Relaxed structures from a DFT study of the aqueous equilibrium [Al(H2O)6]³⁺ + C6H4NO2⁻ ⇌ [Al(C6H4NO2)(H2O)4]²⁺ + 2 H2O; ligand, in any protonation state: picolinate

They can include metastable forms and fragments. Learned potentials proposed many of the starting structures.

A dissolved species (1 Al, 6 C, 12 H, 1 N and 6 O atoms, charge +2, singlet), relaxed in B3LYP-D4 in a continuum of water:
26
pbc="F F F"
Al 1.136 -0.516 0.026
N -0.652 0.35 -0.032
C -0.952 1.652 -0.14
C -2.277 2.089 -0.159
C -3.303 1.148 -0.062
C -2.98 -0.209 0.05
C -1.64 -0.567 0.062
C -1.141 -1.989 0.177
O 0.153 -2.08 0.166
O -1.912 -2.939 0.269
H -0.114 2.346 -0.211
H -2.491 3.154 -0.249
H -4.347 1.465 -0.073
H -3.749 -0.978 0.129
O 2.126 1.111 -0.112
O 1.178 -0.267 1.952
O 2.721 -1.545 0.1
O 1.16 -0.592 -1.911
H 3.624 -1.189 0.098
H 2.571 1.392 -0.929
H 0.855 0.549 2.372
H 1.931 -0.963 -2.374
H 0.818 0.135 -2.46
H 2.582 1.521 0.642
H 1.95 -0.567 2.462
H 2.754 -2.51 0.208

A dissolved species (1 Al, 6 C, 14 H, 1 N and 7 O atoms, charge +2, singlet), relaxed in B3LYP-D4 in a continuum of water:
29
pbc="F F F"
Al 2.174 0.746 0.067
N -2.092 -0.201 -0.793
C -3.319 -0.274 -1.328
C -4.283 -1.068 -0.715
C -3.945 -1.769 0.444
C -2.651 -1.666 0.972
C -1.725 -0.863 0.326
C -0.304 -0.672 0.791
O 0.39 0.101 0.046
O 0.081 -1.251 1.815
H -3.495 0.308 -2.233
H -5.281 -1.13 -1.149
H -4.685 -2.399 0.941
H -2.357 -2.199 1.875
O 3.753 1.554 0.071
O 2.689 -0.835 -0.993
O 1.477 2.217 1.154
O 1.638 1.576 -1.624
O 2.533 -0.356 1.625
H -1.376 0.383 -1.242
H 4.488 1.068 -0.324
H 2.845 -0.715 -1.945
H 3.415 -1.387 -0.658
H 0.534 2.449 1.123
H 1.98 3.049 1.174
H 0.699 1.704 -1.839
H 2.12 2.366 -1.919
H 1.704 -0.798 1.963
H 2.991 0.059 2.375

A dissolved species (1 Al, 6 C, 14 H, 1 N and 7 O atoms, charge +2, singlet), relaxed in B3LYP-D4 in a continuum of water:
29
pbc="F F F"
Al -0.176 1.39 1.088
N 0.393 -0.821 -1.5
C 1.279 -1.232 -2.417
C 1.217 -2.525 -2.925
C 0.217 -3.379 -2.458
C -0.695 -2.92 -1.501
C -0.589 -1.617 -1.027
C -1.558 -1.064 0.002
O -1.351 0.128 0.429
O -2.504 -1.77 0.349
H 2.029 -0.502 -2.724
H 1.943 -2.849 -3.671
H 0.142 -4.401 -2.836
H -1.487 -3.562 -1.118
O 0.896 2.726 2.051
O 1.07 0.031 1.732
O -1.414 2.841 0.702
O 0.672 1.577 -0.481
O -1.08 1.168 2.8
H 0.807 3.657 1.785
H 1.845 2.557 2.177
H 1.958 -0.014 1.34
H 1.159 -0.162 2.68
H -1.51 3.099 -0.231
H -2.304 2.846 1.094
H 1.56 1.958 -0.494
H 0.508 0.19 -1.124
H -1.058 1.874 3.468
H -1.969 0.776 2.81

A dissolved species (1 Al, 6 C, 14 H, 1 N and 7 O atoms, charge +2, singlet), relaxed in B3LYP-D4 in a continuum of water:
29
pbc="F F F"
Al 0.615 1.605 -0.322
N -1.06 -1.239 0.704
C -1.51 -1.927 1.762
C -1.726 -3.298 1.669
C -1.462 -3.935 0.456
C -0.996 -3.189 -0.632
C -0.797 -1.821 -0.485
C -0.304 -0.96 -1.635
O -0.093 0.282 -1.398
O -0.164 -1.489 -2.738
H -1.688 -1.352 2.672
H -2.093 -3.847 2.537
H -1.62 -5.01 0.352
H -0.784 -3.657 -1.592
O 1.56 3.083 0.572
O 1.954 0.398 0.43
O -0.539 2.931 -1.154
O 1.893 1.91 -1.757
O -0.556 1.309 1.004
H 1.069 3.902 0.752
H 2.085 2.889 1.367
H 2.889 0.466 0.175
H 1.924 0.2 1.381
H -0.194 3.603 -1.767
H -1.215 3.359 -0.603
H 2.363 2.757 -1.838
H 1.676 1.601 -2.652
H -0.337 1.606 1.897
H -0.891 -0.177 0.845

A dissolved species (1 Al, 6 C, 12 H, 1 N and 6 O atoms, charge +2, singlet), relaxed in B3LYP-D4 in a continuum of water:
26
pbc="F F F"
Al 1.137 -0.518 0.017
N -0.65 0.348 -0.044
C -0.951 1.65 -0.152
C -2.275 2.086 -0.176
C -3.301 1.145 -0.085
C -2.979 -0.212 0.027
C -1.639 -0.57 0.044
C -1.14 -1.991 0.158
O 0.154 -2.082 0.156
O -1.912 -2.942 0.242
H -0.112 2.344 -0.219
H -2.489 3.152 -0.265
H -4.346 1.462 -0.102
H -3.748 -0.982 0.101
O 2.126 1.109 -0.129
O 1.187 -0.268 1.941
O 2.728 -1.559 0.069
O 1.165 -0.6 -1.92
H 3.593 -1.164 0.271
H 2.566 1.393 -0.948
H 0.856 0.546 2.36
H 1.93 -0.986 -2.381
H 0.838 0.133 -2.469
H 2.581 1.524 0.623
H 1.963 -0.557 2.45
H 2.72 -2.463 0.429

A dissolved species with 12 outer waters (1 Al, 6 C, 36 H, 1 N and 18 O atoms, charge +2, singlet), relaxed in B3LYP-D4 in a continuum of water:
62
pbc="F F F"
Al -0.206 0.699 0.44
N -1.95 1.56 -0.152
C -2.137 2.773 -0.682
C -3.411 3.232 -1.021
C -4.511 2.404 -0.797
C -4.309 1.137 -0.241
C -3.009 0.755 0.065
C -2.646 -0.581 0.659
O -1.377 -0.74 0.841
O -3.512 -1.418 0.926
H -1.246 3.383 -0.833
H -3.528 4.226 -1.454
H -5.519 2.739 -1.053
H -5.137 0.455 -0.047
O 0.793 2.275 0.087
O -0.522 1.372 2.216
O 1.278 -0.313 0.983
O 0.04 0.128 -1.348
H 2.2 -0.166 0.63
H 1.547 2.292 -0.571
H 0.028 2.128 2.524
H 0.845 -0.4 -1.629
H -0.172 0.749 -2.105
H 1.039 2.856 0.848
H -0.603 0.714 2.974
H 1.298 -0.944 1.754
O -0.339 1.704 -3.438
H -0.406 2.636 -3.178
H 0.586 1.59 -3.759
O 2.877 2.322 -1.54
H 2.729 1.976 -2.456
H 3.323 3.178 -1.633
O -0.72 -0.422 4.116
H -0.016 -1.066 3.863
H -0.477 -0.104 4.999
O 0.131 -4.871 -0.903
H -0.699 -5.059 -1.365
H -0.125 -4.308 -0.128
O 2.293 1.041 -3.862
H 2.865 1 -4.643
H 2.323 0.148 -3.437
O -0.509 -3.349 1.273
H -0.774 -2.438 1.009
H -1.333 -3.694 1.694
O 1.96 -3.775 -2.596
H 2.782 -4.269 -2.453
H 1.304 -4.173 -1.967
O 1.131 3.531 2.447
H 1.981 3.489 2.914
H 0.783 4.422 2.614
O 1.133 -2.073 2.966
H 0.607 -2.74 2.451
H 1.909 -2.53 3.322
O 2.193 -1.119 -2.218
H 2.143 -2.105 -2.338
H 2.862 -0.94 -1.526
O 3.626 0.093 -0.156
H 4.474 0.071 0.312
H 3.558 0.976 -0.593
O -3.043 -3.822 2.217
H -3.158 -3.688 3.17
H -3.249 -2.947 1.809

A dissolved species with 12 outer waters (1 Al, 6 C, 38 H, 1 N and 19 O atoms, charge +2, singlet), relaxed in B3LYP-D4 in a continuum of water:
65
pbc="F F F"
Al 0.734 0.224 0.605
N -3.584 -0.553 -0.502
C -4.806 -0.573 -1.051
C -5.863 -1.169 -0.372
C -5.619 -1.744 0.876
C -4.329 -1.71 1.417
C -3.31 -1.099 0.701
C -1.891 -1.013 1.207
O -1.091 -0.365 0.458
O -1.613 -1.569 2.282
H -4.904 -0.105 -2.031
H -6.856 -1.18 -0.823
H -6.43 -2.22 1.43
H -4.106 -2.151 2.388
O 2.454 0.811 0.685
O 1.171 -1.341 -0.489
O 0.062 1.667 1.688
O 0.352 1.251 -0.983
O 0.942 -0.892 2.189
H -2.821 -0.104 -1.063
H 3.1 0.174 0.334
H 2.152 -1.46 -0.646
H 0.816 -2.211 -0.126
H -0.832 2.012 1.422
H 0.628 2.458 1.922
H -0.492 1.081 -1.478
H 1.059 1.42 -1.66
H 0.062 -1.26 2.459
H 1.368 -0.504 3.008
O -1.844 0.559 -2.338
H -2.214 1.068 -3.075
H -1.388 -0.23 -2.727
O -2.38 2.465 0.889
H -2.537 3.421 0.931
H -2.443 2.245 -0.054
O 3.39 2.983 -0.573
H 3.004 2.223 -0.05
H 2.908 3.769 -0.276
O 2.317 1.824 -2.731
H 2.781 2.388 -2.053
H 2.056 2.422 -3.448
O 2.132 0.079 4.362
H 2.695 0.785 3.957
H 1.509 0.546 4.94
O -0.383 -1.639 -2.807
H 0.281 -1.49 -2.094
H 0.12 -1.868 -3.603
O 3.795 -1.299 -0.816
H 3.967 -0.983 -1.742
H 4.344 -2.087 -0.685
O 3.478 1.884 2.86
H 4.441 1.962 2.795
H 3.165 1.436 2.014
O 0.1 -3.588 0.384
H -0.257 -3.4 1.266
H -0.693 -3.624 -0.21
O 1.542 3.743 2.46
H 2.371 3.241 2.649
H 1.77 4.352 1.741
O 4.057 -0.226 -3.284
H 3.684 -0.78 -3.987
H 3.417 0.519 -3.175
O -1.951 -3.448 -1.416
H -1.457 -2.864 -2.036
H -2.127 -4.26 -1.914
